Relaxed point defects in KGe3P3 (Pmc21)

Each is one defect in a periodic cell, named by the atoms that it adds and removes. Nearby atoms may have rearranged, and its site needn't be the most stable one. Unless it was free, the lattice is the bulk crystal's, which may come from another functional.

One Ge vacancy (Ge23K8P24, charge +2), loosely relaxed in r2SCAN:
55
Lattice="7.3033 9.19 0 7.3033 -9.19 0 7.3033 0 -10.7284" pbc="T T T"
Ge 12.736 -3.19 -9.911
Ge 16.474 -3.192 -9.908
Ge 12.782 6.023 -9.862
Ge 16.428 6.024 -9.865
K 7.302 0.95 -9.381
P 14.604 -2.757 -8.557
P 10.955 -2.685 -8.481
P 10.952 6.505 -8.479
P 14.606 6.497 -8.471
Ge 11.01 -6.883 -7.682
Ge 10.897 2.306 -7.681
Ge 14.605 2.275 -7.707
Ge 10.931 -4.468 -6.954
Ge 10.977 4.721 -6.953
Ge 14.603 4.696 -6.955
Ge 14.605 -4.257 -6.825
P 12.694 -7.595 -6.175
P 9.212 1.598 -6.174
P 12.792 1.581 -6.229
P 16.42 1.58 -6.23
P 9.114 -3.917 -5.532
P 12.738 -3.906 -5.488
P 9.169 5.286 -5.489
P 12.792 5.273 -5.529
K 10.953 -1.061 -5.414
K 10.949 8.129 -5.414
K 7.298 -0.996 -5.336
K 14.604 -0.962 -5.248
Ge 9.123 -6.027 -4.519
Ge 12.793 -6.029 -4.486
Ge 9.115 3.163 -4.485
Ge 12.783 3.164 -4.518
P 10.948 -6.488 -3.122
P 7.303 2.715 -3.087
P 10.959 2.7 -3.121
P 14.605 2.655 -3.124
Ge 7.3 -2.299 -2.28
Ge 3.617 -2.268 -2.23
Ge 10.984 -2.268 -2.229
Ge 7.304 6.937 -2.192
Ge 7.304 -4.732 -1.586
Ge 10.957 -4.706 -1.559
Ge 10.944 4.484 -1.56
Ge 7.302 4.504 -1.532
P 5.484 -1.614 -0.875
P 9.116 -1.619 -0.873
P 1.811 -1.57 -0.81
P 12.793 -1.575 -0.811
P 5.484 -5.316 -0.166
P 9.118 -5.318 -0.161
K 3.621 1.033 -0.212
K 10.986 1.031 -0.213
K 7.306 0.998 -0.084
P 5.472 3.902 -0.134
P 9.13 3.9 -0.132

One Ge vacancy (Ge23K8P24, charge -2), loosely relaxed in r2SCAN:
55
Lattice="7.3033 9.19 0 7.3033 -9.19 0 7.3033 0 -10.7284" pbc="T T T"
Ge 12.785 6.048 -9.87
Ge 16.426 6.049 -9.868
Ge 12.795 -3.062 -9.848
Ge 16.411 -3.063 -9.847
K 7.301 1.494 -8.809
P 10.968 6.41 -8.45
P 14.604 6.453 -8.455
P 10.938 -2.773 -8.449
P 14.603 -2.63 -8.447
Ge 10.92 -7.142 -7.561
Ge 10.985 2.044 -7.567
Ge 14.604 2.173 -7.599
Ge 14.604 -4.744 -7.206
Ge 10.961 -4.642 -6.99
Ge 10.943 4.543 -6.988
Ge 14.604 4.624 -6.958
P 5.372 1.382 -6.161
P 9.234 1.383 -6.158
P 12.838 1.531 -6.16
P 16.368 1.533 -6.159
P 12.821 -4.063 -5.658
P 9.083 5.127 -5.656
P 9.141 -3.984 -5.572
P 12.764 5.201 -5.57
K 14.609 -1.214 -5.484
K 11.044 -1.169 -5.443
K 7.299 -1.068 -5.391
K 10.866 8.021 -5.444
Ge 12.776 -6.155 -4.6
Ge 9.126 3.036 -4.597
Ge 9.115 -6.051 -4.48
Ge 12.795 3.135 -4.478
P 10.962 -6.415 -3.102
P 7.298 2.715 -3.147
P 10.943 2.774 -3.103
P 7.305 -6.442 -3.048
Ge 3.622 -2.119 -2.21
Ge 7.302 -2.134 -2.208
Ge 10.983 -2.119 -2.212
Ge 7.301 7.093 -2.218
Ge 7.301 4.585 -1.685
Ge 7.301 -4.601 -1.579
Ge 10.943 -4.587 -1.606
Ge 10.965 4.602 -1.608
P 1.8 -1.502 -0.768
P 5.459 -1.479 -0.807
P 9.148 -1.481 -0.807
P 12.802 -1.5 -0.768
P 5.484 -5.164 -0.162
P 9.119 -5.165 -0.162
K 3.525 1.165 -0.18
K 11.083 1.167 -0.178
P 5.488 3.985 -0.24
P 9.115 3.987 -0.242
K 7.305 1.138 -0.066

One Ge vacancy (Ge23K8P24, charge -4), loosely relaxed in r2SCAN:
55
Lattice="7.3033 9.19 0 7.3033 -9.19 0 7.3033 0 -10.7284" pbc="T T T"
Ge 16.428 6.03 -9.884
Ge 12.802 -3.129 -9.84
Ge 12.753 6.06 -9.837
Ge 16.427 -3.108 -9.73
P 10.946 -2.757 -8.459
P 14.609 6.432 -8.457
P 14.568 -2.753 -8.369
P 10.984 6.435 -8.37
Ge 10.965 -7.044 -7.576
Ge 14.586 2.142 -7.576
Ge 7.367 2.088 -7.54
Ge 10.881 2.088 -7.539
Ge 10.982 -4.576 -6.941
Ge 14.57 4.612 -6.939
Ge 14.702 -4.602 -6.819
Ge 10.849 4.587 -6.818
P 9.124 1.387 -6.154
P 5.467 1.546 -6.133
P 12.78 1.541 -6.133
P 16.428 1.57 -6.138
P 9.125 -3.962 -5.575
P 12.768 -3.998 -5.503
K 14.608 -1.122 -5.471
P 12.783 5.188 -5.501
P 9.124 5.421 -5.537
K 10.946 8.067 -5.474
K 7.294 -1.082 -5.43
K 10.952 -1.082 -5.426
Ge 9.127 -6.01 -4.456
Ge 5.539 3.11 -4.388
Ge 12.709 3.105 -4.387
P 7.382 2.726 -3.153
P 7.324 -6.425 -3.06
P 10.928 -6.429 -3.058
P 10.877 2.712 -3.138
Ge 3.657 -2.186 -2.246
Ge 7.32 -2.129 -2.175
Ge 10.932 -2.131 -2.17
Ge 7.297 7.008 -2.239
Ge 7.277 4.498 -1.705
Ge 10.974 4.495 -1.703
Ge 7.311 -4.604 -1.556
Ge 10.942 -4.608 -1.554
P 1.828 -1.54 -0.822
P 5.455 -1.523 -0.789
P 12.797 -1.523 -0.786
P 9.124 -1.523 -0.707
P 9.125 3.985 -0.268
P 5.471 -5.189 -0.18
K 7.284 1.18 -0.195
K 10.973 1.177 -0.179
P 5.479 4.001 -0.179
P 9.126 -5.186 -0.122
K 7.306 -8.048 -0.048
K 3.656 1.142 -0.046

One Ge vacancy (Ge23K8P24, charge +1, atomic moments summing to 0.5 μB), loosely relaxed in r2SCAN:
55
Lattice="7.3033 9.19 0 7.3033 -9.19 0 7.3033 0 -10.7284" pbc="T T T"
Ge 16.502 -3.209 -9.879
Ge 12.807 -3.304 -9.849
Ge 16.449 6.015 -9.843
Ge 12.81 6.062 -9.844
K 14.589 -8.224 -9.656
P 14.67 -3.017 -8.456
P 11 -2.802 -8.454
P 18.285 -2.611 -8.472
P 14.639 6.471 -8.429
Ge 14.504 2.241 -7.662
Ge 10.854 2.5 -7.742
Ge 10.902 -7.067 -7.627
Ge 10.997 -4.633 -6.986
Ge 14.635 4.668 -6.915
Ge 11.027 4.853 -6.876
Ge 14.88 -4.669 -6.811
P 8.636 2.276 -6.568
P 16.321 1.535 -6.22
P 12.603 1.654 -6.238
P 5.273 1.411 -6.094
P 12.889 -4.113 -5.615
P 9.209 -3.981 -5.541
K 14.483 -1.074 -5.528
P 12.864 5.314 -5.462
K 10.915 -1.067 -5.42
K 7.311 -1.009 -5.396
P 9.226 5.457 -5.42
K 10.836 8.17 -5.2
Ge 9.123 -6.078 -4.507
Ge 5.484 3.061 -4.484
Ge 12.777 3.177 -4.499
Ge 9.11 3.304 -4.482
P 10.955 -6.494 -3.095
P 7.331 2.734 -3.085
P 10.926 2.696 -3.148
P 14.599 2.663 -3.114
Ge 7.322 -2.254 -2.245
Ge 10.987 -2.19 -2.218
Ge 7.334 7.03 -2.213
Ge 3.697 -2.229 -2.141
Ge 7.316 -4.711 -1.602
Ge 10.983 -4.662 -1.588
Ge 10.943 4.483 -1.572
Ge 7.305 4.561 -1.569
P 1.847 -1.559 -0.763
P 9.129 -1.607 -0.815
P 12.815 -1.534 -0.791
P 5.554 -1.653 -0.743
P 5.491 -5.365 -0.211
P 9.157 -5.302 -0.2
K 10.951 1.038 -0.178
K 3.682 1.051 -0.164
P 9.118 3.918 -0.155
P 5.492 3.954 -0.153
K 7.32 1.052 -0.089

One Ge vacancy (Ge23K8P24, charge -1, atomic moments summing to 0.5 μB), relaxed in r2SCAN:
55
Lattice="7.3033 9.19 0 7.3033 -9.19 0 7.3033 0 -10.7284" pbc="T T T"
Ge 12.799 -3.071 -9.857
Ge 16.407 -3.072 -9.858
Ge 12.781 6.049 -9.868
Ge 16.427 6.052 -9.868
K 7.304 1.518 -8.924
P 10.944 -2.769 -8.456
P 14.604 -2.624 -8.454
P 10.96 6.421 -8.458
P 14.603 6.443 -8.454
Ge 10.966 -7.096 -7.596
Ge 10.942 2.095 -7.594
Ge 14.606 2.155 -7.613
Ge 14.605 -4.722 -7.228
Ge 10.962 -4.62 -6.988
Ge 10.942 4.571 -6.988
Ge 14.605 4.611 -6.968
P 12.81 1.514 -6.165
P 16.402 1.515 -6.165
P 5.355 1.4 -6.085
P 9.25 1.395 -6.084
P 12.831 -4.039 -5.672
P 9.074 5.151 -5.67
P 9.136 -3.995 -5.574
P 12.769 5.193 -5.574
K 14.609 -1.201 -5.473
K 11.037 -1.212 -5.426
K 7.298 -1.103 -5.385
K 10.875 7.98 -5.43
Ge 12.789 -6.08 -4.552
Ge 9.118 3.108 -4.554
Ge 9.118 -6.057 -4.486
Ge 12.786 3.131 -4.486
P 7.301 -6.462 -3.065
P 10.964 -6.417 -3.102
P 7.303 2.735 -3.119
P 10.941 2.774 -3.101
Ge 3.615 -2.13 -2.208
Ge 7.301 -2.148 -2.223
Ge 10.988 -2.132 -2.206
Ge 7.301 7.085 -2.214
Ge 7.301 -4.614 -1.59
Ge 10.946 -4.595 -1.594
Ge 7.301 4.591 -1.643
Ge 10.961 4.597 -1.594
P 1.797 -1.501 -0.768
P 5.462 -1.495 -0.82
P 9.141 -1.497 -0.819
P 12.806 -1.502 -0.767
P 5.488 -5.178 -0.165
P 9.115 -5.18 -0.166
K 3.536 1.146 -0.202
K 11.07 1.146 -0.202
P 5.483 3.975 -0.218
P 9.12 3.978 -0.218
K 7.304 1.114 -0.07

One Ge vacancy (Ge23K8P24, charge -3, atomic moments summing to 0.5 μB), loosely relaxed in r2SCAN:
55
Lattice="7.3033 9.19 0 7.3033 -9.19 0 7.3033 0 -10.7284" pbc="T T T"
K 14.581 -8.07 -10.717
K 10.958 1.119 -10.719
Ge 16.431 6.02 -9.894
Ge 12.796 -3.153 -9.843
Ge 12.761 6.035 -9.844
Ge 16.429 -3.141 -9.744
P 10.946 -2.749 -8.47
P 14.61 6.438 -8.47
P 14.571 -2.755 -8.389
P 10.985 6.434 -8.391
Ge 10.972 -7.027 -7.592
Ge 14.581 2.157 -7.595
Ge 7.336 2.232 -7.5
Ge 10.915 2.227 -7.498
Ge 10.977 -4.567 -6.957
Ge 14.575 4.619 -6.958
Ge 14.701 -4.515 -6.778
Ge 10.85 4.673 -6.781
P 9.124 1.443 -6.205
P 16.429 1.559 -6.173
P 5.47 1.561 -6.134
P 12.782 1.555 -6.133
P 9.124 -3.973 -5.579
P 12.757 -3.99 -5.497
K 14.604 -1.083 -5.462
P 12.795 5.194 -5.499
P 9.126 5.472 -5.504
K 10.958 8.106 -5.47
K 7.262 -1.092 -5.41
K 10.975 -1.096 -5.409
Ge 9.127 -6.032 -4.477
Ge 5.522 3.115 -4.382
Ge 12.732 3.109 -4.382
P 7.334 -6.454 -3.068
P 10.921 -6.453 -3.068
P 7.349 2.69 -3.149
P 10.912 2.679 -3.139
Ge 3.659 -2.2 -2.248
Ge 7.319 -2.171 -2.178
Ge 10.935 -2.166 -2.174
Ge 7.293 6.995 -2.243
Ge 7.285 4.484 -1.715
Ge 10.968 4.479 -1.715
Ge 7.308 -4.641 -1.555
Ge 10.944 -4.639 -1.556
P 1.826 -1.547 -0.825
P 5.462 -1.549 -0.789
P 12.792 -1.547 -0.785
P 9.125 -1.558 -0.718
P 9.127 3.975 -0.271
P 5.462 -5.209 -0.184
K 10.953 1.148 -0.187
K 7.293 1.155 -0.199
P 5.487 3.98 -0.186
P 9.127 -5.211 -0.127

One P vacancy (Ge24K8P23, charge +1), relaxed in r2SCAN:
55
Lattice="7.3033 9.19 0 7.3033 -9.19 0 7.3033 0 -10.7284" pbc="T T T"
K 11.005 1 -10.106
Ge 16.464 -3.173 -9.869
Ge 12.82 5.963 -9.896
Ge 12.828 -3.116 -9.831
Ge 16.442 6.029 -9.845
P 11 6.424 -8.495
P 14.6 6.428 -8.458
P 10.971 -2.723 -8.449
P 14.661 -2.676 -8.448
Ge 14.489 -6.815 -7.834
Ge 10.897 -6.979 -7.696
Ge 14.422 2.173 -7.649
Ge 10.937 -4.545 -6.96
Ge 14.546 4.613 -6.959
Ge 14.615 -4.447 -6.911
Ge 10.876 4.758 -6.858
Ge 10.305 2.314 -6.821
P 5.546 1.598 -6.271
P 16.347 1.553 -6.232
P 12.551 1.556 -6.085
P 9.088 -3.981 -5.568
P 12.751 -3.944 -5.536
P 12.762 5.246 -5.504
P 9.078 5.406 -5.456
K 10.875 -1.155 -5.401
K 7.258 -1.096 -5.439
K 14.509 -1.009 -5.376
K 10.927 8.201 -5.368
Ge 9.312 3.221 -4.57
Ge 9.146 -6.065 -4.517
Ge 12.827 -6.044 -4.524
Ge 12.782 3.167 -4.424
P 7.428 2.684 -3.228
P 7.332 -6.469 -3.092
P 10.995 -6.532 -3.135
P 10.987 2.778 -3.01
Ge 10.986 -2.247 -2.255
Ge 3.697 -2.198 -2.19
Ge 7.322 -2.2 -2.219
Ge 7.361 6.971 -2.239
Ge 7.332 -4.659 -1.56
Ge 10.99 -4.703 -1.626
Ge 7.381 4.488 -1.642
Ge 11.002 4.557 -1.497
P 1.862 -1.568 -0.789
P 9.176 -1.596 -0.829
P 12.81 -1.628 -0.836
P 5.51 -1.532 -0.782
K 7.347 -8.154 -0.284
P 9.176 -5.279 -0.184
K 7.373 1.071 -0.213
P 5.525 3.875 -0.248
P 5.536 -5.237 -0.095
K 11.012 1.02 -0.101
P 9.159 3.926 -0.144

One P vacancy (Ge24K8P23, charge -1), loosely relaxed in r2SCAN:
55
Lattice="7.3033 9.19 0 7.3033 -9.19 0 7.3033 0 -10.7284" pbc="T T T"
K 14.709 -8.073 -10.698
K 11.09 1.175 -10.612
Ge 12.89 5.881 -9.978
Ge 16.509 -3.181 -9.863
Ge 9.181 -3.101 -9.863
Ge 12.86 -3.078 -9.811
P 11.065 6.266 -8.497
P 14.606 6.385 -8.488
P 10.986 -2.718 -8.437
P 14.701 -2.748 -8.427
Ge 18.094 2.139 -7.692
Ge 14.387 2.113 -7.56
Ge 7.27 2.102 -7.448
Ge 10.675 2.083 -7.259
Ge 10.892 -4.604 -7.004
Ge 14.516 4.577 -6.963
Ge 14.542 -4.578 -6.927
Ge 10.844 4.568 -6.845
P 12.592 -7.661 -6.235
P 16.286 1.52 -6.221
P 12.641 1.521 -6.009
P 8.872 1.675 -5.711
P 9.049 -4.014 -5.594
P 12.677 -4.048 -5.574
K 7.127 -1.118 -5.493
K 14.432 -1.138 -5.476
P 12.71 5.211 -5.523
P 9.018 5.317 -5.507
K 10.815 8.094 -5.456
K 10.767 -1.127 -5.437
Ge 9.097 -6.091 -4.514
Ge 5.658 3.035 -4.466
Ge 12.723 3.168 -4.397
Ge 8.811 3.441 -4.057
P 10.953 -6.507 -3.167
P 7.284 -6.434 -3.048
P 10.888 2.84 -2.991
Ge 11.036 -2.16 -2.257
Ge 3.761 -2.117 -2.184
Ge 7.391 -2.124 -2.207
Ge 7.421 7.133 -2.249
Ge 7.637 4.596 -1.887
Ge 11.036 -4.657 -1.742
Ge 7.388 -4.595 -1.585
Ge 11.088 4.622 -1.504
P 12.862 -1.593 -0.808
P 1.916 -1.472 -0.78
P 5.581 -1.477 -0.76
P 9.237 -1.548 -0.788
P 5.704 3.89 -0.558
P 9.248 -5.228 -0.243
K 11.111 1.119 -0.157
P 9.221 4.025 -0.194
P 5.606 -5.171 -0.113
K 7.502 1.127 -0.002

One P vacancy (Ge24K8P23, charge -3), loosely relaxed in r2SCAN:
55
Lattice="7.3033 9.19 0 7.3033 -9.19 0 7.3033 0 -10.7284" pbc="T T T"
Ge 12.771 6.038 -9.889
Ge 16.444 6.04 -9.887
Ge 12.785 -3.086 -9.806
Ge 16.43 -3.085 -9.805
P 14.607 6.421 -8.476
P 10.95 -2.723 -8.421
P 14.607 -2.745 -8.39
P 10.963 6.468 -8.421
Ge 10.975 -7.094 -7.558
Ge 10.931 2.092 -7.555
Ge 14.603 2.117 -7.565
Ge 7.304 2.079 -7.519
Ge 10.987 -4.598 -6.969
Ge 10.92 4.591 -6.972
Ge 14.608 4.594 -6.981
Ge 14.604 -4.613 -6.914
P 12.784 1.536 -6.12
P 16.424 1.535 -6.124
P 5.46 1.572 -6.061
P 9.144 1.572 -6.056
P 9.132 -3.99 -5.584
P 12.776 5.197 -5.587
P 12.765 -4.01 -5.544
K 7.3 -1.107 -5.532
P 9.142 5.183 -5.549
K 14.605 -1.176 -5.428
K 10.967 -1.126 -5.431
K 10.944 8.065 -5.431
Ge 9.147 -6.036 -4.449
Ge 12.76 3.154 -4.445
Ge 5.769 3.163 -4.256
Ge 8.834 3.169 -4.254
P 7.303 -6.386 -3.065
P 10.95 -6.443 -3.065
P 10.956 2.749 -3.063
Ge 3.655 -2.153 -2.203
Ge 10.956 -2.156 -2.204
Ge 7.303 -2.09 -2.19
Ge 7.304 6.951 -2.235
Ge 7.307 4.319 -1.863
Ge 7.304 -4.559 -1.569
Ge 10.964 -4.635 -1.571
Ge 10.947 4.558 -1.572
P 1.801 -1.53 -0.819
P 5.468 -1.485 -0.764
P 9.142 -1.487 -0.767
P 12.807 -1.53 -0.819
P 5.493 -5.161 -0.155
P 9.114 -5.16 -0.153
P 5.502 3.982 -0.213
P 9.107 3.984 -0.212
K 7.31 -8.06 -0.07
K 3.616 1.169 -0.081
K 7.307 1.213 -0.094
K 10.994 1.167 -0.081

One P vacancy (Ge24K8P23, charge -2, atomic moments summing to 0.6 μB), relaxed in r2SCAN:
55
Lattice="7.3033 9.19 0 7.3033 -9.19 0 7.3033 0 -10.7284" pbc="T T T"
K 14.618 -8.098 -10.702
Ge 12.806 5.959 -9.943
Ge 16.42 5.987 -9.933
Ge 12.794 -3.101 -9.81
Ge 16.435 -3.117 -9.816
P 10.917 -2.757 -8.471
P 11.004 6.414 -8.476
P 14.604 6.39 -8.511
P 14.617 -2.731 -8.397
Ge 14.577 2.115 -7.589
Ge 11.005 -7.083 -7.511
Ge 7.3 2.123 -7.408
Ge 10.844 2.102 -7.445
Ge 10.969 -4.589 -6.973
Ge 10.914 4.603 -6.954
Ge 14.593 4.582 -6.997
Ge 14.597 -4.562 -6.883
P 12.77 1.536 -6.115
P 16.406 1.538 -6.144
P 5.466 1.635 -5.959
P 9.077 1.654 -5.881
P 9.111 -3.989 -5.598
P 12.731 -3.938 -5.55
P 12.776 5.204 -5.588
K 7.281 -1.109 -5.525
K 14.585 -1.12 -5.468
P 9.151 5.281 -5.544
K 10.917 -1.102 -5.444
K 10.957 8.098 -5.446
Ge 9.12 -6.039 -4.472
Ge 12.786 3.157 -4.457
Ge 5.658 3.279 -4.202
Ge 8.96 3.342 -4.147
P 7.304 -6.41 -3.06
P 10.917 -6.448 -3.083
P 10.999 2.756 -3.053
Ge 7.317 6.979 -2.308
Ge 3.684 -2.181 -2.223
Ge 10.947 -2.186 -2.232
Ge 7.314 -2.118 -2.199
Ge 7.354 4.361 -2.008
Ge 10.939 -4.651 -1.586
Ge 7.313 -4.585 -1.565
Ge 11 4.551 -1.556
P 12.817 -1.586 -0.854
P 9.114 7.62 -0.853
P 5.48 -1.507 -0.772
P 9.152 -1.518 -0.774
P 5.531 3.919 -0.326
P 9.113 3.937 -0.287
P 9.118 -5.192 -0.152
P 5.518 -5.184 -0.133
K 11.002 1.131 -0.054
K 7.325 1.15 -0.08
K 3.628 1.141 -0.019

One interstitial K atom (Ge24K9P24, charge +1), relaxed in r2SCAN:
57
Lattice="7.3033 9.19 0 7.3033 -9.19 0 7.3033 0 -10.7284" pbc="T T T"
Ge 16.433 -3.254 -9.864
Ge 12.771 -3.156 -9.844
Ge 12.796 6.036 -9.844
Ge 16.432 6.038 -9.838
K 16.432 -0.255 -8.567
P 14.609 -2.824 -8.447
P 10.954 -2.738 -8.441
P 10.957 6.368 -8.449
P 14.609 6.457 -8.437
Ge 10.986 -6.982 -7.586
Ge 7.315 2.147 -7.582
Ge 10.947 2.148 -7.584
Ge 14.579 2.21 -7.586
Ge 14.604 -4.603 -6.926
Ge 10.96 -4.549 -6.944
Ge 10.961 4.589 -6.927
Ge 14.605 4.643 -6.944
P 5.481 1.547 -6.158
P 12.781 1.549 -6.158
P 9.132 1.543 -6.141
P 16.434 1.585 -6.137
P 9.131 5.237 -5.556
P 9.131 -3.959 -5.542
P 12.78 -3.966 -5.538
P 12.785 5.227 -5.54
K 7.32 -1.096 -5.439
K 10.944 -1.095 -5.437
K 14.553 -1.091 -5.28
K 11.015 8.099 -5.279
Ge 9.132 -6.024 -4.454
Ge 12.774 -6.042 -4.483
Ge 9.132 3.166 -4.493
Ge 12.79 3.152 -4.486
P 7.299 -6.453 -3.074
P 10.963 -6.454 -3.072
P 7.309 2.781 -3.102
P 10.955 2.783 -3.102
Ge 3.647 -2.135 -2.177
Ge 7.291 -2.145 -2.213
Ge 10.972 -2.144 -2.214
Ge 7.31 7.052 -2.18
Ge 7.294 -4.611 -1.607
Ge 10.969 -4.61 -1.607
Ge 7.306 4.595 -1.593
Ge 10.956 4.597 -1.593
P 9.132 -1.584 -0.772
P 1.826 -1.532 -0.752
P 5.481 -1.538 -0.761
P 12.781 -1.538 -0.762
K 7.194 1.185 -0.343
K 11.068 1.184 -0.346
P 9.131 -5.272 -0.242
P 5.48 -5.218 -0.194
P 5.479 3.973 -0.194
P 9.132 3.964 -0.193
K 7.32 -8.101 -0.021
K 3.637 1.09 -0.024

One interstitial Ge atom (Ge25K8P24, charge +2), loosely relaxed in r2SCAN:
57
Lattice="7.3033 9.19 0 7.3033 -9.19 0 7.3033 0 -10.7284" pbc="T T T"
K 14.616 0.928 -10.721
K 18.246 0.931 -10.726
Ge 16.429 5.999 -9.857
Ge 12.797 -3.211 -9.816
Ge 16.431 -3.109 -9.81
Ge 12.765 5.979 -9.818
Ge 9.13 1.949 -9.222
P 10.957 -2.689 -8.474
P 14.601 6.501 -8.472
P 14.61 -2.641 -8.428
P 10.95 6.547 -8.43
Ge 10.941 -6.869 -7.701
Ge 14.619 2.32 -7.703
Ge 7.469 2.531 -7.361
Ge 10.789 2.531 -7.359
Ge 10.956 -4.468 -6.943
Ge 14.603 4.72 -6.943
Ge 14.637 -4.289 -6.767
Ge 10.921 4.902 -6.766
P 12.825 -7.541 -6.339
P 12.736 1.646 -6.338
P 16.431 1.629 -6.268
P 9.128 1.673 -5.939
P 9.128 -3.888 -5.542
P 12.734 -3.874 -5.456
P 12.825 5.316 -5.457
K 7.304 -1.038 -5.409
K 10.951 -1.038 -5.407
K 14.574 -0.911 -5.324
P 9.127 5.412 -5.302
K 10.989 8.279 -5.326
Ge 9.132 -5.998 -4.557
Ge 12.81 -6.02 -4.526
Ge 12.748 3.17 -4.527
Ge 9.127 3.271 -4.282
P 10.951 -6.508 -3.184
P 14.611 2.684 -3.187
P 7.262 2.663 -3.04
P 10.993 2.665 -3.041
Ge 3.682 -2.387 -2.252
Ge 7.319 -2.346 -2.257
Ge 10.938 -2.345 -2.258
Ge 7.271 6.803 -2.253
Ge 7.269 -4.778 -1.541
Ge 10.99 -4.777 -1.542
Ge 7.267 4.419 -1.472
Ge 10.987 4.419 -1.471
P 9.129 -1.646 -0.854
P 9.127 7.489 -0.894
P 5.517 -1.72 -0.845
P 12.739 -1.72 -0.847
K 7.15 -8.367 -0.627
K 3.8 0.821 -0.632
P 5.506 -5.359 -0.061
P 9.13 -5.261 -0.071
P 5.447 3.83 -0.062
P 9.127 3.848 -0.09

One interstitial Ge atom (Ge25K8P24, charge +4), loosely relaxed in r2SCAN:
57
Lattice="7.3033 9.19 0 7.3033 -9.19 0 7.3033 0 -10.7284" pbc="T T T"
K 10.938 0.941 -10.654
K 18.276 0.946 -10.656
Ge 12.633 -3.048 -9.947
Ge 16.581 -3.049 -9.948
Ge 12.789 5.999 -9.834
Ge 16.424 5.997 -9.831
Ge 14.605 -5.598 -9.303
P 14.606 -3.35 -8.602
P 14.606 6.473 -8.464
P 10.93 -2.628 -8.444
P 10.981 6.563 -8.446
Ge 10.955 -6.834 -7.668
Ge 14.609 2.259 -7.662
Ge 10.954 2.357 -7.665
Ge 7.303 2.517 -7.039
Ge 10.962 -4.429 -6.902
Ge 14.608 4.677 -6.938
Ge 10.944 4.763 -6.903
Ge 14.607 -4.293 -6.432
P 12.753 1.629 -6.265
P 16.462 1.631 -6.262
P 12.688 -7.581 -6.172
P 9.22 1.61 -6.17
K 7.304 -1.04 -5.562
P 9.119 -3.889 -5.518
P 12.79 5.302 -5.523
P 12.652 -3.838 -5.286
K 10.933 -0.995 -5.301
P 9.257 5.352 -5.283
K 10.978 8.196 -5.301
K 14.605 -0.846 -5.244
Ge 9.152 -6.008 -4.537
Ge 12.756 3.182 -4.543
Ge 12.749 -6.037 -4.403
Ge 9.162 3.154 -4.4
P 7.3 -6.428 -3.181
P 10.918 -6.601 -3.084
P 10.995 2.589 -3.085
P 7.303 2.661 -3.068
Ge 7.305 -2.123 -2.356
Ge 3.665 -2.357 -2.197
Ge 10.946 -2.357 -2.196
Ge 7.302 6.839 -2.245
Ge 7.304 -4.559 -1.758
Ge 11.054 -4.82 -1.578
Ge 10.857 4.37 -1.58
Ge 7.304 4.441 -1.516
P 5.497 -1.522 -0.911
P 9.113 -1.523 -0.912
P 12.767 -1.671 -0.842
P 9.144 7.514 -0.843
K 7.305 -8.315 -0.596
P 5.536 -5.162 -0.244
P 9.07 -5.163 -0.242
K 7.309 1.061 -0.085
P 5.487 3.855 -0.087
P 9.121 3.855 -0.087

One interstitial Ge atom (Ge25K8P24, charge -2), loosely relaxed in r2SCAN:
57
Lattice="7.3033 9.19 0 7.3033 -9.19 0 7.3033 0 -10.7284" pbc="T T T"
K 14.557 0.946 -10.458
Ge 12.793 6.124 -9.882
Ge 12.802 -3.148 -9.8
Ge 16.452 -3.145 -9.829
Ge 9.203 -3.004 -9.763
P 10.967 6.528 -8.452
P 14.604 6.593 -8.453
P 14.626 -2.764 -8.397
P 11.055 -2.648 -8.331
Ge 10.801 -6.908 -7.777
Ge 7.342 2.191 -7.712
Ge 11.029 2.206 -7.675
Ge 14.581 2.274 -7.555
Ge 10.98 4.673 -7.003
Ge 14.607 4.757 -6.99
Ge 14.622 -4.606 -6.903
Ge 10.995 -4.533 -6.895
P 12.675 -7.711 -6.531
P 9.185 1.562 -6.28
P 16.409 1.661 -6.168
P 12.784 1.655 -6.125
P 9.127 -3.841 -5.581
P 9.165 5.2 -5.559
P 12.784 5.345 -5.597
P 12.84 -4.194 -5.377
K 14.622 -1.095 -5.421
K 10.995 -1.029 -5.399
K 7.28 -0.944 -5.367
K 10.98 8.189 -5.325
Ge 9.039 -5.894 -4.498
Ge 5.337 2.705 -4.544
Ge 9.157 3.091 -4.508
Ge 12.789 3.305 -4.474
P 7.268 -6.368 -3.116
P 10.769 -6.432 -3.127
P 11.025 2.814 -3.105
P 6.163 1.193 -3.044
Ge 8.08 2.309 -2.491
Ge 7.307 -2.152 -2.199
Ge 3.671 -2.146 -2.168
Ge 10.954 -2.132 -2.224
Ge 7.366 7.024 -2.166
Ge 10.994 -4.608 -1.626
Ge 7.304 -4.604 -1.549
Ge 7.393 4.536 -1.547
Ge 10.935 4.586 -1.519
P 9.133 -1.54 -0.772
P 12.788 -1.471 -0.826
P 1.877 -1.446 -0.754
P 5.502 -1.558 -0.742
K 3.8 1.182 -0.317
K 10.837 1.184 -0.291
K 7.325 -8.044 -0.172
P 9.174 -5.216 -0.193
P 5.513 4.033 -0.18
P 5.476 -5.233 -0.138
P 9.151 4.09 -0.01
